Relaxed structures from a DFT study of an O vacancy near the interface of amorphous Al2O3 on amorphous InGa3Zn2O8

They can include metastable forms and reference structures, such as a clean host or a free molecule. Learned potentials proposed many of the starting structures, and made any amorphous part.

A periodic cell (Al52Ga30In10O157Zn20, charge +1, net moment 1 μB), relaxed in r2SCAN:
269
Lattice="11 0 0 0 11 0 0 0 25.3497" pbc="T T T"
Ga 8.374 3.882 0.175
O 7.883 9.33 0.244
O 0.296 9.874 0.319
In 2.488 3.878 0.466
Zn 3.581 0.665 0.737
O 5.591 7.093 0.722
Zn 7.651 0.357 0.775
Ga 5.523 5.157 1.003
Ga 3.425 7.285 1.045
Ga 9.592 9.064 0.986
O 8.96 5.43 1.11
O 5.777 3.15 1.206
O 3.665 5.414 1.208
O 1.513 7.692 1.239
In 10.994 6.144 1.292
O 8.943 2.775 1.547
O 2.97 2.272 1.694
Zn 10.888 2.82 1.738
O 3.311 10.037 1.705
O 0.355 0.951 1.81
Zn 1.455 9.69 1.947
O 8.996 10.542 2.137
O 6.279 0.317 2.156
O 0.794 4.406 2.319
O 9.858 7.755 2.351
Ga 6.014 2.051 2.627
Zn 8.296 6.373 2.739
O 6.016 5.456 2.82
O 3.944 7.776 2.798
O 7.237 7.981 3.02
Ga 10.28 0.337 3.228
Zn 8.679 3.635 3.239
Ga 5.632 7.235 3.351
Ga 3.868 9.809 3.438
Ga 2.807 1.985 3.479
In 7.288 9.985 3.475
O 0.38 9.79 3.62
O 0.96 6.675 3.837
O 7.282 2.424 3.907
O 4.637 2.498 3.873
Zn 4.771 4.535 3.93
Ga 10.721 8.023 3.975
O 2.863 0.294 4.088
Ga 1.269 4.775 4.08
O 10.001 1.891 4.25
O 8.735 5.214 4.255
Zn 2.794 7.1 4.348
O 5.431 9.749 4.396
O 1.743 2.92 4.597
O 3.107 5.184 4.684
O 8.717 10.685 4.881
O 2.98 8.875 5.041
Zn 1.633 10.303 5.13
Ga 8.308 1.526 5.196
O 5.21 7.195 5.175
Ga 5.466 2.413 5.583
O 5.912 4.216 5.622
O 10.057 7.981 5.647
O 0.523 4.701 5.824
Zn 10.705 2.908 5.856
Ga 4.656 8.833 5.976
O 6.658 1.111 6.086
In 7.838 4.989 6.169
Zn 4.846 5.82 6.411
O 8.745 2.877 6.476
In 2.438 3.878 6.553
Zn 10.777 6.324 6.626
O 4.013 2.398 6.736
In 9.135 9.566 6.672
O 0.632 10.302 6.717
O 4.55 10.435 6.996
O 7.1 9.143 7.184
O 0.95 2.467 7.432
Ga 6.335 10.799 7.393
O 9.197 5.744 7.476
O 1.377 7.044 7.485
O 6.363 5.966 7.643
Zn 1.598 0.647 7.668
O 3.681 5.073 7.753
O 4.264 8.032 7.769
Ga 0.905 8.748 7.782
O 8.832 0.259 8.047
In 8.027 2.243 8.445
O 10.143 8.842 8.425
Ga 4.439 1.905 8.45
O 6.127 1.167 8.688
Zn 2.958 6.715 8.656
Ga 3.889 9.762 8.675
In 6.221 7.799 8.755
O 3.14 0.713 8.894
Ga 5.493 4.812 8.956
O 2.08 9.428 8.984
Ga 0.379 2.732 9.208
O 7.156 3.991 9.201
Zn 8.795 5.144 9.241
O 9.656 3.228 9.495
O 5.515 9.688 9.633
O 4.535 3.274 9.669
Ga 9.576 10.961 9.746
O 0.239 0.888 9.752
O 1.665 3.95 9.768
Ga 9.535 7.877 9.845
O 4.925 6.298 9.945
O 7.823 7.254 9.969
Zn 1.876 0.007 10.321
O 10.182 6.243 10.3
Zn 6.292 0.251 10.559
O 8.194 1.007 10.563
O 2.347 6.933 10.698
Ga 3.115 3.352 10.805
O 9.787 9.469 10.905
In 0.863 5.428 11.088
O 3.015 9.882 11.364
O 2.459 1.791 11.539
In 9.092 2.648 11.584
Zn 7.721 6.324 11.727
Ga 4.293 6.448 11.686
O 0.005 3.532 11.912
Ga 2.216 8.377 11.912
O 3.502 4.703 12.029
O 5.317 1.079 12.06
O 8.22 4.51 12.19
O 5.968 6.957 12.412
Zn 3.626 0.296 12.505
Ga 1.028 1.644 12.743
Ga 9.798 9.095 12.703
O 10.242 1.218 12.833
O 8.431 7.87 12.954
O 0.612 8.356 12.951
O 3.435 7.519 13.055
O 0.685 5.627 13.214
Ga 6.165 1.917 13.406
O 1.874 0.133 13.489
Ga 6.662 8.297 13.497
Al 0.035 4.07 13.606
O 8.002 2.175 13.678
Zn 4.111 4.243 13.749
O 5.973 3.725 13.754
O 6.576 10.086 13.815
Al 7.83 4.118 13.865
O 1.25 2.889 14.082
Al 0.741 7.041 14.17
O 9.699 10.108 14.244
Ga 9.423 1.043 14.556
O 9.583 4.075 14.609
O 7.522 5.64 14.829
Al 3.684 7.537 14.864
O 5.552 1.418 15.147
O 4.211 5.769 15.07
O 5.804 7.686 15.148
O 3.294 9.36 15.118
Al 1.938 10.531 15.095
O 10.328 7.298 15.158
O 2.04 6.802 15.295
Al 6.52 10.915 15.333
O 3.31 3.469 15.505
Al 5.901 5.87 15.644
Al 9.957 9.02 15.579
Al 8.815 6.527 15.73
Al 1.456 2.533 15.83
Al 2.565 5.152 15.902
O 8.134 0.394 15.965
O 10.556 1.92 15.958
O 2.287 0.965 16.053
Al 4.864 2.8 16.131
O 8.405 8.3 16.141
O 0.563 9.724 16.114
O 0.887 4.284 16.2
Al 9.926 3.63 16.399
O 5.865 4.227 16.536
O 5.78 9.869 16.537
Al 6.706 8.311 16.738
Al 4.108 9.436 16.703
O 8.172 2.941 16.944
O 9.114 5.249 16.951
O 3.96 7.739 17.012
O 6.821 6.469 17.175
Al 7.421 4.498 17.362
Al 8.06 1.286 17.515
O 4.427 2.031 17.629
O 2.694 5.368 17.646
O 3.003 10.288 17.691
O 1.632 2.511 17.844
Al 1.323 9.762 17.752
Al 2.845 1.135 17.885
O 10.423 3.514 18.25
Al 1.282 4.335 18.249
Al 2.826 7.053 18.16
O 1.261 8.099 18.248
O 6.627 0.669 18.374
O 6.968 8.619 18.479
O 0.768 0.135 18.644
Al 0.006 1.832 18.575
O 0.275 5.744 18.658
O 9.305 1.115 18.78
Al 7.373 6.916 18.935
Al 9.595 5.083 18.963
O 9.156 7.012 19.05
O 7.684 4.875 19.091
Al 5.21 1.622 19.188
Al 10.899 7.346 19.164
Al 6.465 10.108 19.387
O 3.465 1.002 19.626
O 4.838 9.387 19.728
O 3.447 6.901 19.785
O 1.978 4.25 20.049
O 5.994 6.449 19.978
O 6.106 2.962 20.083
O 0.521 1.903 20.306
Al 9.046 0.491 20.41
O 7.884 10.197 20.446
Al 0.982 0.126 20.534
Al 6.24 4.749 20.501
O 5.667 0.537 20.638
O 2.176 9.775 20.609
O 9.908 4.844 20.718
Al 4.977 7.834 20.657
Al 3.871 10.561 20.695
Al 3.046 5.498 20.775
O 0.352 7.521 20.809
O 10.362 10.518 20.973
Al 1.426 3.049 21.247
O 4.48 4.604 21.328
Al 6.537 1.84 21.446
Al 0.28 5.837 21.643
Al 1.893 8.19 21.622
O 8.336 1.64 21.688
O 6.362 8.337 21.686
O 3.708 8.22 21.941
O 7.288 4.936 22.025
O 2 6.247 21.982
Al 7.612 9.422 22.022
Al 9.035 4.703 22.241
O 1.117 0.403 22.329
O 2.802 2.466 22.255
O 0.561 4.043 22.407
O 3.987 10.926 22.525
Al 4.219 3.464 22.686
Al 10.725 10.169 22.723
O 5.762 2.559 22.834
O 9.929 6.159 22.802
O 9.174 9.029 22.783
O 7.071 10.853 23.048
Al 2.579 0.853 23.101
O 0.933 8.832 23.1
O 4.991 6.249 23.425
Al 8.408 1.062 23.463
Al 6.596 5.747 23.492
Al 4.269 7.801 23.536
Al 9.298 7.514 23.673
Al 5.37 10.697 23.652
O 9.293 3.824 23.816
O 9.99 0.399 23.939
Al 0.077 3.901 24.075
O 7.626 7.072 24.086
O 5.396 9.037 24.234
O 4.089 3.48 24.439
O 2.145 0.569 24.746
O 2.933 7.92 24.666
O 7.58 1.875 24.796
Al 5.751 2.588 24.777
O 6.687 4.526 24.822
Al 1.141 8.362 24.849
O 5.109 0.884 24.903
O 0.937 5.117 25.003
O 0.469 2.541 25.092
O 10.358 7.687 25.053
Al 6.645 8.162 25.164
Al 0.44 0.721 25.305

A periodic cell (Al52Ga30In10O157Zn20, charge +1, net moment 1 μB), relaxed in r2SCAN:
269
Lattice="11 0 0 0 11 0 0 0 25.3497" pbc="T T T"
O 7.865 9.363 0.241
Ga 8.33 3.893 0.288
O 0.293 9.905 0.298
In 2.514 3.9 0.443
Zn 7.531 0.302 0.649
Zn 3.621 0.676 0.71
O 5.608 7.183 0.75
Ga 9.59 9.089 0.943
Ga 5.536 5.225 0.961
Ga 3.438 7.334 1.022
O 8.957 5.459 1.133
O 5.805 3.192 1.207
O 3.682 5.461 1.179
O 1.518 7.724 1.219
In 10.991 6.186 1.26
O 8.997 2.812 1.635
O 3.006 2.293 1.686
Zn 10.939 2.868 1.728
O 3.307 10.088 1.732
O 0.386 0.99 1.793
Zn 1.456 9.702 1.919
O 8.998 10.551 2.132
O 6.276 0.339 2.156
O 0.803 4.466 2.326
O 9.87 7.782 2.335
Ga 6.041 2.077 2.611
O 6.025 5.492 2.795
Zn 8.308 6.388 2.761
O 3.941 7.814 2.791
O 7.269 7.989 3.094
Ga 10.293 0.367 3.169
Zn 8.702 3.643 3.312
Ga 5.635 7.27 3.315
In 7.299 10.007 3.441
Ga 2.828 2.003 3.462
Ga 3.872 9.853 3.452
O 0.387 9.823 3.609
O 7.276 2.419 3.945
O 4.656 2.525 3.861
Zn 4.784 4.558 3.891
O 0.973 6.715 3.877
Ga 10.726 8.06 3.958
O 2.881 0.335 4.129
Ga 1.285 4.814 4.079
O 10.014 1.857 4.279
O 8.738 5.232 4.296
Zn 2.816 7.131 4.336
O 5.442 9.783 4.4
O 1.758 2.943 4.579
O 3.127 5.202 4.679
O 8.669 10.671 4.917
O 2.978 8.906 5.047
Zn 1.625 10.332 5.122
Ga 8.323 1.509 5.215
O 5.188 7.218 5.15
Ga 5.504 2.437 5.554
O 5.92 4.246 5.607
O 10.065 7.992 5.638
Zn 10.719 2.914 5.85
O 0.541 4.702 5.825
Ga 4.657 8.85 5.965
O 6.679 1.155 6.151
In 7.825 4.998 6.198
Zn 4.827 5.84 6.38
O 8.771 2.875 6.482
In 2.458 3.856 6.523
Zn 10.773 6.325 6.601
O 4.054 2.414 6.723
In 9.121 9.549 6.668
O 0.608 10.297 6.703
O 4.556 10.441 7.001
O 7.096 9.142 7.209
O 0.962 2.462 7.429
Ga 6.336 10.798 7.398
O 9.201 5.752 7.48
O 1.365 7.042 7.489
O 6.336 5.989 7.626
Zn 1.548 0.617 7.714
O 3.676 5.071 7.731
O 4.247 8.036 7.767
Ga 0.892 8.744 7.764
O 8.836 0.246 8.044
Ga 4.444 1.895 8.434
In 8.022 2.217 8.434
O 10.134 8.844 8.426
O 6.122 1.147 8.714
Zn 2.945 6.707 8.659
Ga 3.878 9.762 8.669
In 6.198 7.794 8.765
O 3.138 0.719 8.883
Ga 5.459 4.807 8.916
O 2.061 9.459 8.952
O 7.135 3.983 9.097
Ga 0.371 2.731 9.2
Zn 8.789 5.129 9.239
O 9.644 3.21 9.488
O 5.497 9.674 9.643
O 0.245 0.869 9.701
O 4.518 3.268 9.651
Ga 9.582 10.937 9.74
O 1.653 3.935 9.774
Ga 9.53 7.865 9.842
O 4.895 6.279 9.93
O 7.819 7.238 9.944
Zn 1.894 0.019 10.336
O 10.18 6.23 10.285
O 8.201 0.986 10.546
Zn 6.284 0.232 10.569
O 2.312 6.91 10.682
Ga 3.104 3.32 10.804
O 9.786 9.453 10.905
In 0.844 5.407 11.108
O 3.003 9.845 11.351
O 2.445 1.75 11.523
In 9.104 2.612 11.595
Zn 7.727 6.308 11.713
Ga 4.297 6.406 11.689
O 10.991 3.524 11.914
Ga 2.212 8.34 11.916
O 5.297 1.061 12.044
O 3.492 4.667 12.024
O 8.211 4.487 12.132
O 5.971 6.926 12.374
Zn 3.642 0.228 12.528
Ga 9.802 9.067 12.715
O 10.259 1.152 12.791
Ga 1.045 1.584 12.767
O 8.422 7.852 12.914
O 0.604 8.315 12.936
O 3.442 7.484 13.038
O 0.677 5.609 13.22
Ga 6.156 1.906 13.386
O 1.901 0.082 13.5
Ga 6.652 8.255 13.487
O 8.002 2.148 13.602
Al 0.047 4.042 13.623
O 5.973 3.715 13.677
Al 7.823 4.109 13.817
Zn 4.098 4.199 13.756
O 6.523 10.049 13.754
O 1.282 2.862 14.052
Al 0.725 7.021 14.188
O 9.711 10.063 14.258
Ga 9.417 0.998 14.526
O 9.561 4.043 14.571
O 7.509 5.626 14.78
Al 3.698 7.504 14.865
O 5.519 1.39 15.106
O 4.201 5.727 15.054
O 5.781 7.642 15.11
O 3.307 9.319 15.118
Al 1.956 10.494 15.127
O 10.312 7.275 15.172
O 2.044 6.776 15.282
Al 6.473 10.868 15.283
O 3.302 3.437 15.5
Al 5.894 5.822 15.623
Al 9.944 8.998 15.638
Al 8.789 6.493 15.724
Al 1.452 2.502 15.82
O 8.088 0.367 15.869
O 10.553 1.895 15.861
Al 2.545 5.12 15.895
O 2.305 0.951 16.043
Al 4.836 2.744 16.146
O 0.862 4.253 16.148
O 8.355 8.261 16.095
O 0.583 9.685 16.109
Al 9.903 3.579 16.376
O 5.868 4.165 16.483
O 5.763 9.825 16.499
Al 6.671 8.263 16.727
Al 4.098 9.39 16.724
O 8.168 2.874 16.923
O 9.075 5.191 16.918
O 3.991 7.682 17.001
O 6.785 6.422 17.153
Al 8.042 1.208 17.45
Al 7.402 4.422 17.351
O 2.677 5.319 17.636
O 4.423 1.999 17.656
O 2.971 10.249 17.67
O 1.612 2.485 17.822
Al 1.291 9.678 17.778
Al 2.836 1.096 17.905
O 10.385 3.448 18.23
Al 2.864 6.995 18.166
O 1.336 8.008 18.248
O 6.617 0.623 18.317
Al 1.261 4.311 18.266
O 9.408 0.83 18.512
O 6.946 8.572 18.46
Al 10.995 1.786 18.586
O 0.224 5.712 18.628
O 0.827 0.105 18.662
Al 7.333 6.856 18.929
Al 9.559 5.04 18.96
O 7.63 4.808 19.07
O 9.102 6.919 19.052
Al 10.853 7.353 19.11
Al 5.25 1.593 19.224
Al 6.447 10.082 19.394
Al 9.501 10.334 19.487
O 3.473 0.965 19.645
O 4.802 9.342 19.659
O 3.468 6.841 19.791
O 1.964 4.23 20.048
O 6.008 6.422 20.039
O 6.1 2.892 20.169
O 0.56 1.871 20.286
O 7.992 10.134 20.301
Al 1.052 0.121 20.546
Al 6.218 4.685 20.535
O 5.735 0.456 20.599
O 2.2 9.741 20.621
O 9.87 4.75 20.697
Al 4.986 7.827 20.652
Al 3.888 10.512 20.676
Al 3.012 5.483 20.806
O 0.273 7.466 20.793
O 10.488 10.348 20.895
Al 1.416 3.025 21.241
O 4.453 4.604 21.37
Al 6.678 1.71 21.575
Al 0.158 5.778 21.635
Al 1.841 8.149 21.602
O 6.36 8.509 21.62
O 3.688 8.18 21.919
O 8.358 2.373 21.966
O 7.269 4.914 22.03
O 1.912 6.214 21.976
Al 7.651 9.581 21.964
Al 8.933 4.228 22.123
O 1.098 0.403 22.332
O 2.783 2.453 22.263
O 0.505 3.965 22.403
O 3.991 10.931 22.497
Al 4.22 3.415 22.674
Al 10.693 10.198 22.696
O 7.067 0.12 22.791
O 9.16 9.065 22.794
O 5.714 2.494 22.862
O 9.859 5.954 22.873
Al 2.578 0.835 23.077
O 0.904 8.834 23.079
Al 6.647 5.775 23.458
O 5.059 6.351 23.471
Al 4.294 7.885 23.516
Al 8.766 1.733 23.585
Al 9.319 7.458 23.591
Al 5.438 10.793 23.55
O 9.336 3.587 23.941
O 10.06 0.553 23.954
Al 0.106 3.972 24.088
O 7.647 7.107 24.069
O 5.458 9.127 24.165
O 4.102 3.5 24.439
O 2.18 0.569 24.736
O 2.961 8.008 24.662
Al 5.755 2.599 24.767
O 6.713 4.583 24.831
Al 1.14 8.391 24.818
O 5.179 0.868 24.92
O 7.579 1.945 24.892
O 0.968 5.187 24.999
O 10.348 7.705 25.016
O 0.595 2.62 25.119
Al 6.651 8.192 25.098
Al 0.483 0.767 25.283

A periodic cell (Al52Ga30In10O157Zn20, charge +2), relaxed in r2SCAN:
269
Lattice="11 0 0 0 11 0 0 0 25.3497" pbc="T T T"
Ga 8.378 3.893 0.181
O 7.891 9.34 0.257
O 0.306 9.884 0.316
In 2.492 3.889 0.477
O 5.594 7.102 0.731
Zn 7.668 0.373 0.78
Zn 3.596 0.679 0.754
Ga 5.529 5.167 1.01
Ga 3.437 7.293 1.043
Ga 9.6 9.07 0.992
O 8.967 5.436 1.126
O 5.793 3.161 1.217
O 3.671 5.423 1.22
O 1.522 7.702 1.245
In 0.002 6.154 1.309
O 8.938 2.783 1.562
O 2.978 2.286 1.708
Zn 10.883 2.834 1.741
O 3.317 10.052 1.715
O 0.36 0.965 1.814
Zn 1.463 9.693 1.948
O 6.289 0.322 2.154
O 9.005 10.548 2.15
O 0.794 4.41 2.334
O 9.864 7.762 2.359
Ga 6.02 2.053 2.631
O 6.02 5.463 2.828
Zn 8.302 6.377 2.756
O 3.948 7.787 2.799
O 7.243 7.982 3.033
Ga 10.296 0.342 3.229
Zn 8.658 3.643 3.246
Ga 5.634 7.241 3.353
Ga 3.868 9.814 3.447
Ga 2.813 1.986 3.488
In 7.288 9.987 3.473
O 0.388 9.796 3.625
O 0.962 6.677 3.844
O 7.283 2.408 3.923
O 4.644 2.496 3.878
Zn 4.772 4.532 3.925
Ga 10.729 8.031 3.981
O 2.862 0.298 4.1
Ga 1.275 4.778 4.092
O 10.01 1.869 4.277
O 8.726 5.209 4.273
Zn 2.799 7.104 4.343
O 5.433 9.757 4.401
O 1.751 2.921 4.607
O 3.114 5.186 4.687
O 8.699 10.67 4.9
O 2.977 8.878 5.043
Zn 1.637 10.312 5.146
Ga 8.314 1.513 5.21
O 5.203 7.202 5.175
Ga 5.482 2.41 5.581
O 5.915 4.214 5.619
O 10.048 7.971 5.644
O 0.53 4.697 5.834
Zn 10.697 2.914 5.872
Ga 4.65 8.835 5.98
O 6.667 1.115 6.117
In 7.824 4.983 6.188
Zn 4.828 5.818 6.396
O 8.749 2.864 6.487
In 2.439 3.85 6.553
Zn 10.772 6.318 6.633
O 4.032 2.4 6.737
In 9.125 9.548 6.674
O 0.61 10.287 6.714
O 4.545 10.434 6.999
O 7.094 9.137 7.194
O 0.946 2.462 7.444
Ga 6.326 10.788 7.407
O 9.197 5.724 7.477
O 1.38 7.04 7.477
O 6.341 5.97 7.628
Zn 1.522 0.616 7.741
O 3.672 5.06 7.741
O 4.246 8.034 7.773
Ga 0.898 8.736 7.784
O 8.834 0.243 8.052
Ga 4.437 1.895 8.45
O 10.132 8.81 8.405
In 8.023 2.221 8.451
O 6.122 1.155 8.702
Zn 2.953 6.701 8.658
Ga 3.872 9.764 8.676
In 6.2 7.787 8.758
O 3.134 0.714 8.891
Ga 5.469 4.801 8.937
O 2.056 9.455 8.979
O 7.137 3.979 9.134
Ga 0.37 2.741 9.221
Zn 8.783 5.134 9.249
O 9.642 3.212 9.495
O 5.508 9.684 9.626
O 0.248 0.872 9.708
O 4.518 3.264 9.666
Ga 9.575 10.956 9.749
O 1.66 3.942 9.778
Ga 9.518 7.858 9.831
O 4.904 6.282 9.927
O 7.814 7.208 9.937
O 10.197 6.236 10.27
Zn 1.91 0.049 10.361
Zn 6.276 0.244 10.571
O 8.198 1.002 10.559
O 2.345 6.923 10.685
Ga 3.101 3.323 10.816
O 9.758 9.455 10.874
In 0.857 5.428 11.11
O 3.018 9.87 11.367
O 2.447 1.757 11.548
In 9.112 2.63 11.604
Zn 7.678 6.301 11.718
Ga 4.259 6.436 11.672
O 10.977 3.572 11.904
Ga 2.197 8.373 11.903
O 3.494 4.683 12.019
O 5.296 1.063 12.058
O 8.19 4.489 12.152
O 5.93 6.952 12.383
Zn 3.656 0.213 12.597
Ga 9.769 9.059 12.676
O 10.286 1.194 12.821
Ga 1.08 1.56 12.816
O 8.386 7.848 12.883
O 0.577 8.319 12.888
O 3.403 7.508 13.047
O 0.747 5.614 13.234
Ga 6.173 1.898 13.391
Ga 6.641 8.289 13.473
O 1.932 0.089 13.571
O 8.017 2.15 13.631
Al 0.057 4.063 13.604
O 5.98 3.704 13.733
Zn 4.123 4.232 13.736
Al 7.833 4.108 13.841
O 6.517 10.079 13.78
O 1.266 2.872 14.074
Al 0.751 7.052 14.174
O 9.56 10.078 14.18
Ga 9.436 0.997 14.538
O 9.586 4.057 14.583
O 7.519 5.627 14.801
Al 3.678 7.534 14.853
O 4.213 5.763 15.047
O 5.563 1.407 15.131
O 10.291 7.27 15.08
O 5.806 7.676 15.122
O 3.303 9.341 15.14
Al 1.872 10.462 15.215
O 2.045 6.795 15.312
Al 6.529 10.9 15.308
O 3.326 3.453 15.481
Al 9.961 9.018 15.54
Al 5.903 5.864 15.624
Al 8.811 6.519 15.7
Al 1.463 2.502 15.825
O 8.134 0.397 15.945
O 10.564 1.91 15.938
Al 2.573 5.132 15.874
O 0.503 9.676 15.975
O 2.311 0.949 16.092
Al 4.88 2.793 16.11
O 8.399 8.281 16.11
O 0.902 4.264 16.185
Al 9.929 3.616 16.379
O 5.878 4.221 16.512
O 5.811 9.864 16.526
Al 6.714 8.296 16.712
Al 4.137 9.426 16.685
O 8.183 2.934 16.943
O 9.12 5.24 16.927
O 4.037 7.728 17.033
O 6.825 6.458 17.159
Al 7.429 4.496 17.343
Al 8.093 1.275 17.497
O 4.455 2.053 17.629
O 2.734 5.324 17.626
O 3.179 10.326 17.778
Al 2.87 1.16 17.871
O 1.647 2.521 17.858
Al 2.903 6.992 18.132
O 10.432 3.508 18.237
Al 1.293 4.33 18.217
O 1.392 8.073 18.291
O 6.66 0.678 18.386
O 6.984 8.612 18.458
Al 0.034 1.831 18.578
O 0.292 5.742 18.611
Al 1.812 9.713 18.642
O 0.875 0.172 18.722
O 9.341 1.092 18.771
Al 9.612 5.087 18.933
Al 7.402 6.913 18.906
O 9.188 7.017 19.016
O 7.697 4.893 19.076
Al 10.936 7.346 19.103
Al 5.246 1.661 19.178
Al 6.504 10.098 19.34
O 3.492 1.06 19.655
O 3.5 6.901 19.783
O 4.881 9.421 19.779
O 1.985 4.284 20.046
O 6.041 6.487 19.995
O 6.133 3 20.077
O 0.493 1.971 20.348
Al 9.03 0.496 20.405
O 2.162 9.783 20.449
Al 6.269 4.782 20.493
O 7.881 10.187 20.453
Al 0.954 0.242 20.6
O 5.688 0.594 20.66
O 9.917 4.861 20.702
Al 4.998 7.851 20.678
Al 4.004 10.673 20.725
Al 3.068 5.51 20.769
O 0.367 7.534 20.768
O 10.362 10.568 21.008
Al 1.438 3.108 21.254
O 4.496 4.622 21.331
Al 6.555 1.902 21.45
Al 0.274 5.849 21.614
Al 1.884 8.136 21.648
O 8.339 1.653 21.689
O 6.338 8.348 21.764
O 3.681 8.262 21.939
O 7.301 4.949 22.029
O 2.001 6.255 21.97
Al 7.61 9.428 22.038
Al 9.049 4.719 22.235
O 1.189 0.349 22.346
O 2.8 2.496 22.272
O 0.561 4.079 22.417
O 4.008 10.949 22.541
Al 4.228 3.495 22.696
Al 10.723 10.159 22.74
O 5.77 2.589 22.846
O 9.936 6.183 22.786
O 9.18 9.035 22.791
Al 2.613 0.89 23.13
O 0.934 8.818 23.09
O 7.093 10.858 23.072
O 4.993 6.276 23.419
Al 8.423 1.075 23.464
Al 6.599 5.764 23.492
Al 4.279 7.834 23.531
Al 9.301 7.519 23.681
Al 5.397 10.715 23.677
O 9.3 3.854 23.824
O 10.014 0.417 23.934
Al 0.082 3.93 24.085
O 7.633 7.079 24.104
O 5.392 9.06 24.267
O 4.093 3.498 24.45
O 2.938 7.928 24.663
O 2.159 0.598 24.764
O 7.597 1.89 24.799
Al 5.762 2.612 24.784
O 6.687 4.54 24.827
O 5.116 0.91 24.911
Al 1.148 8.362 24.854
O 0.947 5.137 25.019
O 0.472 2.562 25.097
O 10.365 7.694 25.059
Al 6.65 8.173 25.176
Al 0.451 0.738 25.312
